Relaxed structures from a DFT study of SiH(NMe2)3 adsorbed on hydroxylated monoclinic ZrO2(-111), with 4.5 bridging OH per nm²

They can include metastable forms and reference structures, such as a clean host or a free molecule. Learned potentials proposed many of the starting structures, and made any amorphous part.

A slab (C6H31N3O78SiZr36), relaxed in r2SCAN+rVV10 with the first 45 atoms held:
155
Lattice="11.9703 0 0 -4.9808 11.1149 0 0 0 31" pbc="T T F"
H 0.136 2.003 5.001
H 6.455 5.707 5.001
H 0.808 9.414 5
H 7.439 2.711 5.131
H 1.79 6.416 5.131
H -3.862 10.115 5.135
O -0.314 2.757 5.399
O 6.005 6.461 5.4
O 0.357 10.167 5.4
O 7.946 3.331 5.665
O 2.297 7.037 5.664
O -3.355 10.739 5.665
O 10.665 0.424 6.316
O 5.014 4.129 6.315
O -0.636 7.834 6.316
O 4.149 0.677 6.63
O 8.146 0.699 6.563
Zr 9.684 2.355 6.648
O -1.501 4.382 6.631
O 2.496 4.404 6.561
Zr 4.033 6.059 6.648
O -3.155 8.109 6.562
O 4.819 8.087 6.63
Zr -1.617 9.764 6.647
Zr 3.741 2.632 7.046
Zr -1.91 6.337 7.046
Zr 4.411 10.042 7.046
Zr 6.226 0.108 7.101
Zr 0.575 3.813 7.1
Zr 6.894 7.518 7.101
O 1.75 2.014 7.175
O 8.07 5.719 7.178
O 2.42 9.424 7.178
Zr 0.501 0.4 7.405
Zr 6.821 4.106 7.405
Zr 1.17 7.811 7.405
O 5.89 2.14 7.743
O 0.24 5.845 7.743
O 6.559 9.55 7.743
O -0.659 2.231 8.026
O 5.661 5.936 8.027
O 0.011 9.641 8.027
O 8.57 3.07 8.241
O 2.919 6.775 8.241
O -2.731 10.48 8.24
O 3.807 3.009 8.99
O -1.859 6.72 8.975
O 4.455 10.402 9.008
O 6.697 0.186 9.344
O 1.031 3.883 9.299
O 7.338 7.619 9.317
O 0.242 0.315 9.544
O 6.562 4.011 9.545
O 0.92 7.733 9.542
Zr -0.089 5.733 9.836
Zr 5.568 2.029 9.861
Zr 6.206 9.452 9.873
O 4.254 0.472 10.026
O -1.399 4.171 10.039
O 4.909 7.868 10.066
Zr -0.279 2.329 10.159
Zr 8.624 3.545 10.247
Zr 6.049 6.04 10.15
Zr 0.395 9.748 10.167
Zr -2.679 10.976 10.25
Zr 2.963 7.233 10.289
O 9.73 1.718 10.394
O 4.101 5.424 10.427
O -1.568 9.161 10.388
Zr 8.448 0.138 10.642
Zr 2.777 3.861 10.569
Zr -2.876 7.592 10.559
O 8.117 5.581 10.842
O 1.79 1.882 10.878
O 2.451 9.248 10.936
O 7.309 1.985 11.137
O 1.637 5.679 11.067
O -3.999 9.423 11.119
O -1.086 6.69 11.391
O 4.562 2.902 11.466
O 5.228 10.316 11.498
O -0.245 2.723 12.174
O 6.115 6.506 12.175
O 0.419 10.188 12.2
O 8.987 3.667 12.383
O -2.33 11.08 12.392
O 3.256 7.268 12.497
O 2.482 3.76 12.672
O -3.205 7.454 12.656
O 8.066 0.03 12.756
Zr 1.5 1.78 13.02
Zr 7.875 5.474 12.985
Zr 2.15 9.14 13.053
Zr 7.749 2.088 13.322
O 6.571 3.899 13.259
Zr -1.085 6.957 13.341
Zr -3.514 9.506 13.307
O 0.28 0.174 13.4
Zr 4.584 3.314 13.413
Zr 2.037 5.685 13.389
O 0.014 5.127 13.454
Zr 5.257 10.657 13.515
O 0.942 7.539 13.565
Zr -1.359 3.553 13.74
O 9.828 1.524 13.791
Zr 5.07 7.248 13.757
O -1.485 8.938 13.77
O 6.53 8.86 13.807
Zr -0.697 10.967 13.785
O 5.828 1.527 13.892
O 4.15 5.324 14.007
O 3.324 1.784 14.098
O 3.968 9.076 14.057
O -2.35 5.5 14.15
O 0.449 2.728 14.723
O 6.836 6.257 14.7
O 1.059 10.07 14.781
O 8.638 3.153 15.03
O -2.558 10.581 15.047
H 1.021 3.441 15.079
H 1.511 10.875 15.064
H 7.366 6.898 15.185
H 2.036 0.282 15.383
H 8.188 3.924 15.396
O 1.856 5.166 15.39
H 0.989 5.368 15.753
H 11.355 1.282 16.041
H 2.875 8.602 16.04
H 3.245 10.496 16.139
N 5.364 10.534 16.105
H 8.961 1.005 16.154
H 2.791 6.84 16.218
N 4.746 7.608 16.325
H 7.169 8.628 16.359
H -4.57 11.018 16.445
C 4.063 11.098 16.532
C 11.397 0.348 16.598
H 4.701 5.522 16.583
C 3.286 7.749 16.567
Si 5.802 8.951 16.802
H 6.247 6.259 17.029
C 5.167 6.386 17.061
H 8.959 0.025 17.625
H 3.072 7.843 17.637
H 11.271 0.552 17.668
H 4.848 6.439 18.107
H -3.911 8.999 18.415
N 5.96 9.047 18.508
H 3.908 9.192 18.958
C 7.261 9.123 19.146
C 4.877 9.208 19.455
H 7.406 10.092 19.644
H 7.369 8.339 19.907
H 4.957 10.161 19.997
H 4.884 8.404 20.204

A slab (C6H31N3O78SiZr36), relaxed in r2SCAN+rVV10 with the first 45 atoms held:
155
Lattice="11.9703 0 0 -4.9808 11.1149 0 0 0 31" pbc="T T F"
H 0.136 2.003 5.001
H 6.455 5.707 5.001
H 0.808 9.414 5
H 7.439 2.711 5.131
H 1.79 6.416 5.131
H -3.862 10.115 5.135
O -0.314 2.757 5.399
O 6.005 6.461 5.4
O 0.357 10.167 5.4
O 7.946 3.331 5.665
O 2.297 7.037 5.664
O -3.355 10.739 5.665
O 10.665 0.424 6.316
O 5.014 4.129 6.315
O -0.636 7.834 6.316
O 4.149 0.677 6.63
O 8.146 0.699 6.563
Zr 9.684 2.355 6.648
O -1.501 4.382 6.631
O 2.496 4.404 6.561
Zr 4.033 6.059 6.648
O -3.155 8.109 6.562
O 4.819 8.087 6.63
Zr -1.617 9.764 6.647
Zr 3.741 2.632 7.046
Zr -1.91 6.337 7.046
Zr 4.411 10.042 7.046
Zr 6.226 0.108 7.101
Zr 0.575 3.813 7.1
Zr 6.894 7.518 7.101
O 1.75 2.014 7.175
O 8.07 5.719 7.178
O 2.42 9.424 7.178
Zr 0.501 0.4 7.405
Zr 6.821 4.106 7.405
Zr 1.17 7.811 7.405
O 5.89 2.14 7.743
O 0.24 5.845 7.743
O 6.559 9.55 7.743
O -0.659 2.231 8.026
O 5.661 5.936 8.027
O 0.011 9.641 8.027
O 8.57 3.07 8.241
O 2.919 6.775 8.241
O -2.731 10.48 8.24
O 3.805 3.016 8.996
O -1.846 6.735 8.97
O 4.462 10.421 8.991
O 6.686 0.194 9.335
O 1.043 3.893 9.313
O 7.341 7.613 9.306
O 0.245 0.324 9.544
O 6.558 4.018 9.547
O 0.917 7.724 9.551
Zr -0.084 5.728 9.832
Zr 6.225 9.447 9.84
Zr 5.546 2.046 9.887
O 4.244 0.464 10.009
O -1.407 4.168 9.99
O 4.912 7.877 10.035
Zr -0.278 2.347 10.16
Zr 8.622 3.551 10.245
Zr 6.037 6.047 10.167
Zr 0.393 9.748 10.172
Zr 2.97 7.255 10.289
Zr -2.679 10.973 10.255
O 9.741 1.723 10.413
O 4.096 5.439 10.435
O -1.555 9.141 10.421
Zr -2.88 7.582 10.548
Zr 8.419 0.159 10.593
Zr 2.814 3.852 10.598
O 8.102 5.588 10.837
O 1.787 1.885 10.892
O 2.458 9.272 10.904
O 7.306 1.997 11.129
O 1.645 5.68 11.098
O -4.007 9.414 11.096
O -1.152 6.566 11.399
O 5.21 10.299 11.445
O 4.564 2.892 11.5
O -0.216 2.854 12.175
O 6.09 6.513 12.206
O 0.454 10.271 12.192
O 8.98 3.659 12.379
O -2.313 11.054 12.378
O 3.339 7.339 12.482
O 8.082 0.047 12.702
O 2.535 3.801 12.709
O -3.203 7.479 12.651
Zr 1.513 1.79 13.011
Zr 7.863 5.475 12.964
Zr 2.195 9.158 13.038
O 0.867 7.6 13.117
O 0.272 0.204 13.258
Zr 7.748 2.091 13.319
O 6.562 3.898 13.299
Zr 1.999 5.755 13.298
Zr -1.106 6.984 13.325
Zr -3.506 9.518 13.307
Zr 5.263 10.702 13.373
Zr 4.583 3.294 13.559
O 9.834 1.527 13.768
Zr -1.363 3.556 13.774
O 0.093 5.214 13.763
Zr 5.107 7.367 13.84
O -1.474 8.94 13.798
Zr -0.672 10.957 13.766
O 5.832 1.512 13.914
O 6.536 8.953 13.877
O 3.318 1.728 14.045
O 4.149 5.428 14.136
O -2.353 5.479 14.106
O 4.01 9.187 14.118
O 6.91 6.332 14.645
O 0.41 2.639 14.735
O 1.049 9.947 14.766
O 8.7 3.143 15.019
O -2.652 10.565 15.029
H 0.969 3.336 15.122
H 2.298 4.536 15.134
O 2.437 6.815 15.12
H 7.443 6.851 15.252
H 1.565 10.556 15.305
H 1.874 0.206 15.418
H 8.287 3.923 15.402
H 1.762 7.166 15.706
Si 3.476 5.427 15.839
H 6.413 4.335 15.855
N 4.403 3.757 16.007
H 6.167 2.638 16.28
N 4.687 6.919 16.262
H 3.216 8.486 16.284
C 5.8 3.656 16.443
H 0.68 5.377 16.425
H 4.026 1.756 16.544
H 2.592 2.785 16.513
C 3.649 2.758 16.774
H 6.452 5.877 16.883
C 4.002 8.074 16.902
H 6.522 7.634 17.037
C 5.873 6.752 17.125
H 4.737 8.87 17.057
C 1.127 5.267 17.417
N 2.558 5.432 17.365
H 5.924 3.883 17.511
H 0.833 4.27 17.792
H 3.751 2.914 17.852
H 3.594 7.796 17.879
H 0.655 6.006 18.084
H 5.582 6.694 18.18
H 4.24 5.172 18.588
C 3.157 5.277 18.664
H 2.781 4.381 19.184
H 2.953 6.133 19.329

A slab (C6H31N3O78SiZr36), relaxed in r2SCAN+rVV10 with the first 45 atoms held:
155
Lattice="11.9703 0 0 -4.9808 11.1149 0 0 0 31" pbc="T T F"
H 0.136 2.003 5.001
H 6.455 5.707 5.001
H 0.808 9.414 5
H 7.439 2.711 5.131
H 1.79 6.416 5.131
H -3.862 10.115 5.135
O -0.314 2.757 5.399
O 6.005 6.461 5.4
O 0.357 10.167 5.4
O 7.946 3.331 5.665
O 2.297 7.037 5.664
O -3.355 10.739 5.665
O 10.665 0.424 6.316
O 5.014 4.129 6.315
O -0.636 7.834 6.316
O 4.149 0.677 6.63
O 8.146 0.699 6.563
Zr 9.684 2.355 6.648
O -1.501 4.382 6.631
O 2.496 4.404 6.561
Zr 4.033 6.059 6.648
O -3.155 8.109 6.562
O 4.819 8.087 6.63
Zr -1.617 9.764 6.647
Zr 3.741 2.632 7.046
Zr -1.91 6.337 7.046
Zr 4.411 10.042 7.046
Zr 6.226 0.108 7.101
Zr 0.575 3.813 7.1
Zr 6.894 7.518 7.101
O 1.75 2.014 7.175
O 8.07 5.719 7.178
O 2.42 9.424 7.178
Zr 0.501 0.4 7.405
Zr 6.821 4.106 7.405
Zr 1.17 7.811 7.405
O 5.89 2.14 7.743
O 0.24 5.845 7.743
O 6.559 9.55 7.743
O -0.659 2.231 8.026
O 5.661 5.936 8.027
O 0.011 9.641 8.027
O 8.57 3.07 8.241
O 2.919 6.775 8.241
O -2.731 10.48 8.24
O 3.804 3.019 8.986
O -1.859 6.718 8.978
O 4.458 10.402 8.998
O 6.691 0.184 9.331
O 1.028 3.886 9.302
O 7.343 7.613 9.313
O 0.241 0.312 9.544
O 6.561 4.016 9.546
O 0.918 7.733 9.541
Zr -0.089 5.733 9.836
Zr 6.223 9.441 9.849
Zr 5.562 2.033 9.856
O 4.252 0.471 10.022
O -1.401 4.171 10.042
O 4.913 7.869 10.06
Zr -0.282 2.33 10.164
Zr 6.046 6.043 10.163
Zr 0.391 9.745 10.171
Zr 8.619 3.547 10.256
Zr 2.963 7.242 10.292
Zr -2.679 10.975 10.255
O 9.729 1.715 10.397
O 4.102 5.433 10.444
O -1.566 9.156 10.397
Zr 8.426 0.145 10.607
Zr 2.771 3.868 10.568
Zr -2.874 7.585 10.567
O 1.789 1.881 10.876
O 8.11 5.581 10.859
O 2.449 9.252 10.926
O 7.303 1.984 11.123
O 1.639 5.692 11.069
O -3.999 9.414 11.117
O 4.546 2.907 11.448
O -1.079 6.683 11.398
O 5.222 10.307 11.455
O -0.245 2.732 12.182
O 6.12 6.537 12.197
O 0.436 10.2 12.201
O 8.986 3.652 12.393
O -2.307 11.078 12.395
O 3.259 7.311 12.516
O 8.079 0.02 12.715
O 2.467 3.763 12.668
O -3.19 7.456 12.662
Zr 1.513 1.782 13.019
Zr 7.871 5.473 13.012
Zr 2.174 9.161 13.064
O 6.572 3.878 13.245
O 0.28 0.175 13.314
Zr 7.739 2.066 13.333
Zr -1.084 6.95 13.348
Zr -3.504 9.501 13.321
Zr 4.579 3.319 13.39
Zr 2.05 5.703 13.394
Zr 5.269 10.661 13.401
O 0.02 5.12 13.505
O 0.941 7.549 13.577
O 5.803 1.502 13.807
O 9.825 1.495 13.799
Zr -1.364 3.534 13.754
Zr 5.098 7.263 13.805
O -1.48 8.931 13.82
O 6.538 8.903 13.85
Zr -0.674 10.997 13.779
O 4.142 5.325 13.959
O 3.32 1.81 14.108
O 3.996 9.106 14.103
O -2.353 5.484 14.159
O 0.43 2.663 14.748
O 6.814 6.236 14.68
O 1.013 10.017 14.791
O 8.623 3.13 15.028
O -2.597 10.62 15.038
H 0.996 3.351 15.141
H 0.703 9.221 15.238
H 1.962 0.299 15.387
H 8.162 3.898 15.386
O 1.894 5.327 15.415
H 7.166 6.57 15.532
H 11.299 0.139 15.811
H 1.004 5.458 15.755
H 4.844 10.212 15.863
H -2.652 7.204 16.029
H -3.422 8.797 16.209
H 2.681 7.41 16.312
H 3.801 5.475 16.404
N 4.784 7.345 16.433
H 5.567 5.362 16.508
H 3.435 9.003 16.496
C 5.617 10.701 16.458
C -3.184 7.867 16.722
C 3.482 7.964 16.806
C 4.692 5.909 16.853
H 10.096 0.34 17.079
N 7.58 7.211 17.209
N 6.312 9.722 17.26
H 8.368 5.259 17.372
Si 6.081 8.047 17.447
H -2.499 8.111 17.545
H -3.893 10.83 17.624
H 4.609 5.828 17.946
H 3.316 7.896 17.89
C 7.895 6.026 17.998
C 7.267 10.334 18.172
H 6.997 5.598 18.441
H 8.593 6.268 18.81
H 5.651 7.711 18.837
H -4.25 9.581 18.822
H 6.776 11.077 18.812

A slab (C6H31N3O78SiZr36), relaxed in r2SCAN+rVV10 with the first 45 atoms held:
155
Lattice="11.9703 0 0 -4.9808 11.1149 0 0 0 31" pbc="T T F"
H 0.136 2.003 5.001
H 6.455 5.707 5.001
H 0.808 9.414 5
H 7.439 2.711 5.131
H 1.79 6.416 5.131
H -3.862 10.115 5.135
O -0.314 2.757 5.399
O 6.005 6.461 5.4
O 0.357 10.167 5.4
O 7.946 3.331 5.665
O 2.297 7.037 5.664
O -3.355 10.739 5.665
O 10.665 0.424 6.316
O 5.014 4.129 6.315
O -0.636 7.834 6.316
O 4.149 0.677 6.63
O 8.146 0.699 6.563
Zr 9.684 2.355 6.648
O -1.501 4.382 6.631
O 2.496 4.404 6.561
Zr 4.033 6.059 6.648
O -3.155 8.109 6.562
O 4.819 8.087 6.63
Zr -1.617 9.764 6.647
Zr 3.741 2.632 7.046
Zr -1.91 6.337 7.046
Zr 4.411 10.042 7.046
Zr 6.226 0.108 7.101
Zr 0.575 3.813 7.1
Zr 6.894 7.518 7.101
O 1.75 2.014 7.175
O 8.07 5.719 7.178
O 2.42 9.424 7.178
Zr 0.501 0.4 7.405
Zr 6.821 4.106 7.405
Zr 1.17 7.811 7.405
O 5.89 2.14 7.743
O 0.24 5.845 7.743
O 6.559 9.55 7.743
O -0.659 2.231 8.026
O 5.661 5.936 8.027
O 0.011 9.641 8.027
O 8.57 3.07 8.241
O 2.919 6.775 8.241
O -2.731 10.48 8.24
O 3.784 2.993 9.007
O -1.844 6.712 8.991
O 4.46 10.424 8.976
O 6.669 0.209 9.315
O 1.046 3.892 9.344
O 7.351 7.588 9.3
O 0.25 0.322 9.541
O 6.562 4.019 9.545
O 0.912 7.715 9.545
Zr 6.23 9.438 9.838
Zr 5.536 2.041 9.873
Zr -0.082 5.733 9.859
O -1.396 4.178 10.032
O 4.921 7.876 10.044
O 4.237 0.459 10.062
Zr 0.399 9.746 10.147
Zr -0.275 2.337 10.167
Zr 6.042 6.032 10.158
Zr 2.972 7.251 10.248
Zr 8.62 3.562 10.253
Zr -2.688 10.937 10.287
O 9.733 1.748 10.385
O 4.077 5.426 10.394
O -1.549 9.129 10.425
Zr 8.424 0.182 10.561
Zr 2.797 3.844 10.643
Zr -2.874 7.566 10.569
O 2.466 9.286 10.844
O 1.78 1.835 10.936
O 8.113 5.583 10.879
O 7.301 2.008 11.121
O 1.656 5.694 11.144
O -4.012 9.383 11.067
O 5.234 10.396 11.395
O 4.555 2.908 11.493
O -1.078 6.615 11.465
O -0.254 2.771 12.199
O 6.076 6.421 12.172
O 0.471 10.222 12.163
O 8.963 3.661 12.396
O 3.317 7.378 12.388
O -2.391 10.968 12.5
O 8.094 0.039 12.661
O -3.167 7.46 12.672
O 2.408 3.734 12.753
Zr 7.816 5.476 13.021
Zr 2.228 9.195 12.991
Zr 1.475 1.729 13.054
Zr 7.782 2.086 13.324
Zr 2.104 5.794 13.324
O 0.928 7.602 13.336
Zr 5.238 10.658 13.347
O 6.598 3.872 13.415
Zr -1.07 7.005 13.411
Zr -3.608 9.384 13.397
Zr 4.58 3.246 13.511
O 6.343 8.829 13.452
O 0.276 0.123 13.571
Zr 4.965 7.258 13.736
Zr -0.582 10.973 13.742
O 5.842 1.439 13.77
O 9.819 1.523 13.768
Zr -1.37 3.549 13.785
O 4.175 5.228 13.764
O 0.175 5.222 13.886
O -1.491 9.015 14.019
O 3.285 1.677 14.06
O -2.331 5.482 14.098
O 3.979 9.192 14.141
O 6.769 6.432 14.72
O 1.13 9.946 14.703
O 0.384 2.655 14.781
O 3.051 6.849 15.047
O 8.745 3.163 15.051
H 0.837 3.459 15.064
H 7.341 7.144 15.078
H 0.738 9.164 15.106
H 8.354 3.976 15.39
H 2.663 7.642 15.431
O -3.79 8.864 15.396
H 7.315 9.068 15.764
H 2.184 1.19 16.038
H 5.677 5.01 16.036
H 2.562 3.084 16.121
N 4.68 3.14 16.09
H 3.285 4.716 16.124
H -2.87 10.548 16.247
N 4.062 0.213 16.323
H 6.491 1.239 16.339
H 6.711 3.638 16.442
C 3.374 3.696 16.508
C 2.605 0.349 16.576
C 5.723 4.074 16.589
H -0.948 9.247 16.63
Si 5.13 1.558 16.786
H 0.604 10.031 17.05
C -0.481 10.128 17.079
H 2.399 0.462 17.647
H 3.289 3.748 17.601
H 5.59 4.273 17.66
H -0.794 10.193 18.126
H 7.362 1.545 18.425
N 5.266 1.664 18.495
H 3.215 1.866 18.926
C 6.561 1.697 19.148
C 4.179 1.856 19.432
H 6.733 2.661 19.647
H 6.635 0.911 19.911
H 4.281 2.807 19.974
H 4.155 1.054 20.183

A slab (C6H31N3O78SiZr36), relaxed in r2SCAN+rVV10 with the first 45 atoms held:
155
Lattice="11.9703 0 0 -4.9808 11.1149 0 0 0 31" pbc="T T F"
H 0.136 2.003 5.001
H 6.455 5.707 5.001
H 0.808 9.414 5
H 7.439 2.711 5.131
H 1.79 6.416 5.131
H -3.862 10.115 5.135
O -0.314 2.757 5.399
O 6.005 6.461 5.4
O 0.357 10.167 5.4
O 7.946 3.331 5.665
O 2.297 7.037 5.664
O -3.355 10.739 5.665
O 10.665 0.424 6.316
O 5.014 4.129 6.315
O -0.636 7.834 6.316
O 4.149 0.677 6.63
O 8.146 0.699 6.563
Zr 9.684 2.355 6.648
O -1.501 4.382 6.631
O 2.496 4.404 6.561
Zr 4.033 6.059 6.648
O -3.155 8.109 6.562
O 4.819 8.087 6.63
Zr -1.617 9.764 6.647
Zr 3.741 2.632 7.046
Zr -1.91 6.337 7.046
Zr 4.411 10.042 7.046
Zr 6.226 0.108 7.101
Zr 0.575 3.813 7.1
Zr 6.894 7.518 7.101
O 1.75 2.014 7.175
O 8.07 5.719 7.178
O 2.42 9.424 7.178
Zr 0.501 0.4 7.405
Zr 6.821 4.106 7.405
Zr 1.17 7.811 7.405
O 5.89 2.14 7.743
O 0.24 5.845 7.743
O 6.559 9.55 7.743
O -0.659 2.231 8.026
O 5.661 5.936 8.027
O 0.011 9.641 8.027
O 8.57 3.07 8.241
O 2.919 6.775 8.241
O -2.731 10.48 8.24
O 3.797 3.012 8.988
O -1.853 6.72 8.986
O 4.469 10.425 8.987
O 6.684 0.198 9.319
O 1.036 3.899 9.316
O 7.354 7.605 9.316
O 0.243 0.316 9.546
O 6.562 4.02 9.545
O 0.909 7.725 9.547
Zr 5.561 2.033 9.846
Zr -0.088 5.736 9.843
Zr 6.232 9.441 9.843
O 4.247 0.464 10.018
O -1.404 4.168 10.006
O 4.915 7.875 10.007
Zr -0.282 2.34 10.168
Zr 6.035 6.046 10.167
Zr 0.387 9.753 10.179
Zr 8.621 3.557 10.26
Zr 2.967 7.265 10.261
Zr -2.679 10.965 10.267
O 9.744 1.726 10.421
O 4.092 5.433 10.419
O -1.557 9.134 10.425
Zr 8.425 0.159 10.582
Zr 2.777 3.865 10.584
Zr -2.877 7.569 10.581
O 1.779 1.873 10.885
O 8.096 5.58 10.882
O 2.445 9.289 10.88
O 7.304 1.996 11.112
O 1.653 5.697 11.107
O -3.999 9.405 11.108
O 4.542 2.892 11.439
O -1.119 6.578 11.438
O 5.209 10.287 11.439
O -0.227 2.842 12.194
O 6.099 6.548 12.194
O 0.441 10.244 12.213
O 8.998 3.66 12.393
O 3.351 7.368 12.393
O -2.299 11.064 12.407
O 8.106 0.05 12.684
O 2.445 3.756 12.689
O -3.203 7.463 12.686
Zr 1.529 1.776 13.019
Zr 7.851 5.488 13.016
Zr 2.197 9.193 13.027
O 0.262 0.182 13.241
O 0.936 7.573 13.207
Zr 7.762 2.084 13.321
O 6.591 3.892 13.255
Zr 2.11 5.789 13.319
Zr -3.536 9.497 13.324
Zr 4.602 3.264 13.382
Zr -1.049 6.973 13.375
Zr 5.268 10.674 13.376
O 5.842 1.5 13.831
O 9.834 1.518 13.818
Zr -1.348 3.543 13.782
O 4.188 5.23 13.799
Zr 4.969 7.246 13.778
O -1.475 8.921 13.833
Zr -0.666 10.951 13.827
O 0.194 5.199 13.882
O 6.513 8.905 13.872
O 3.318 1.766 14.105
O -2.324 5.473 14.112
O 3.998 9.168 14.12
O 1.075 9.917 14.723
O 0.395 2.563 14.767
O 6.717 6.269 14.77
O 8.645 3.171 15.028
O 2.971 6.845 15.034
O -2.708 10.551 15.04
H 0.906 3.218 15.255
H 7.227 6.927 15.255
H 1.807 0.195 15.412
H 8.196 3.95 15.377
H 2.499 7.6 15.403
H 1.46 10.302 15.531
H 5.622 4.012 15.93
H 4.579 0.546 16.119
H 4.216 2.898 16.091
H 3.656 10.754 16.124
H 8.106 1.323 16.353
C 5.026 3.402 16.629
C 8.2 0.352 16.837
Si 5.438 0.769 17.322
N 5.851 2.422 17.305
H 4.557 4.106 17.329
H 2.503 8.951 17.313
H -1.868 10.263 17.304
N 1.93 10.981 17.309
H 7.578 3.612 17.535
H 8.912 0.457 17.668
C 2.039 9.693 17.976
C 6.88 3.014 18.134
H 1.056 9.325 18.267
C -1.642 10.369 18.366
N 4.417 0.201 18.569
H 7.459 2.241 18.639
H -1.39 9.374 18.765
H 6.447 3.672 18.901
H 2.665 9.762 18.876
H -2.553 10.704 18.879
C 4.781 0.379 19.958
H 5.575 1.123 20.055
H 0.157 10.559 20.416
H 3.924 0.729 20.546

The free adsorbate (C6H19N3Si), relaxed in r2SCAN+rVV10:
29
C6H19N3Si
Si 0.57 -0.146 -0.359
H 1.866 -0.325 -1.07
C 0.854 2.366 -1.522
N -0.009 1.368 -0.928
C -1.289 1.903 -0.516
H 1.805 1.92 -1.815
H 1.064 3.196 -0.833
H 0.392 2.796 -2.421
H -1.18 2.707 0.226
H -1.906 1.117 -0.077
H -1.836 2.32 -1.373
C 2.307 -0.095 1.805
N 0.973 -0.341 1.301
C -0.03 -0.336 2.344
H 3.03 -0.108 0.989
H 2.599 -0.868 2.527
H 2.386 0.876 2.315
H 0.172 -1.119 3.087
H -1.019 -0.522 1.921
H -0.063 0.623 2.881
C -1.565 -1.185 -1.812
N -0.686 -1.274 -0.664
C -0.74 -2.58 -0.037
H -1.47 -0.211 -2.289
H -2.613 -1.325 -1.515
H -1.332 -1.957 -2.559
H -0.49 -3.379 -0.749
H -0.039 -2.632 0.794
H -1.748 -2.789 0.347
